Relaxed point defects in AgP2Cs5 (P63/mmc)

Each is one defect in a periodic cell, named by the atoms that it adds and removes. Nearby atoms may have rearranged, and its site needn't be the most stable one. Unless it was free, the lattice is the bulk crystal's, which may come from another functional.

One Ag vacancy (Ag7Cs40P16, net moment 0.9 μB), relaxed in r2SCAN:
63
Lattice="-12.3999 0 0 6.2 -10.7386 0 0 0 19.8646" pbc="T T T"
Cs -3.047 -8.98 1.001
Cs 3.047 -8.98 1.001
Cs 0 -3.58 0.958
Cs -6.2 -3.518 1.001
P -6.2 -7.159 2.523
P 0 -7.142 2.532
P -9.315 -1.798 2.532
P -3.085 -1.798 2.532
Cs -3.061 -5.347 2.809
Cs 3.061 -5.347 2.809
Cs 0 -0.045 2.809
Cs -6.2 0 3.042
Cs -3.541 -8.694 4.966
Cs 3.541 -8.694 4.966
Ag 0 -7.193 4.966
Cs -6.2 -4.089 4.966
Cs 0 -3.58 4.966
Ag -9.271 -1.773 4.966
Ag -3.129 -1.773 4.966
Cs -6.2 0 6.89
Cs -3.061 -5.347 7.123
Cs 3.061 -5.347 7.123
Cs 0 -0.045 7.123
P -6.2 -7.159 7.409
P 0 -7.142 7.401
P -9.315 -1.798 7.401
P -3.085 -1.798 7.401
Cs -3.047 -8.98 8.931
Cs 3.047 -8.98 8.931
Cs -6.2 -3.518 8.931
Cs 0 -3.58 8.975
Cs -6.2 -7.159 10.911
Cs 0 -7.166 10.918
Cs -9.294 -1.786 10.918
Cs -3.106 -1.786 10.918
P -3.095 -8.952 12.466
P 3.095 -8.952 12.466
P -6.2 -3.574 12.466
P 0 -3.58 12.467
Cs -6.2 -10.732 12.829
Cs -9.294 -5.373 12.829
Cs -3.106 -5.373 12.829
Cs -6.2 0 12.836
Ag -3.097 -8.951 14.898
Ag 3.097 -8.951 14.898
Cs -6.2 -7.159 14.898
Cs 0 -7.156 14.898
Ag -6.2 -3.576 14.898
Ag 0 -3.58 14.898
Cs -9.302 -1.791 14.898
Cs -3.098 -1.791 14.898
Cs -6.2 -10.732 16.968
Cs -9.294 -5.373 16.968
Cs -3.106 -5.373 16.968
Cs -6.2 0 16.961
P -3.095 -8.952 17.33
P 3.095 -8.952 17.33
P -6.2 -3.574 17.33
P 0 -3.58 17.33
Cs -6.2 -7.159 18.886
Cs 0 -7.166 18.879
Cs -9.294 -1.786 18.879
Cs -3.106 -1.786 18.879
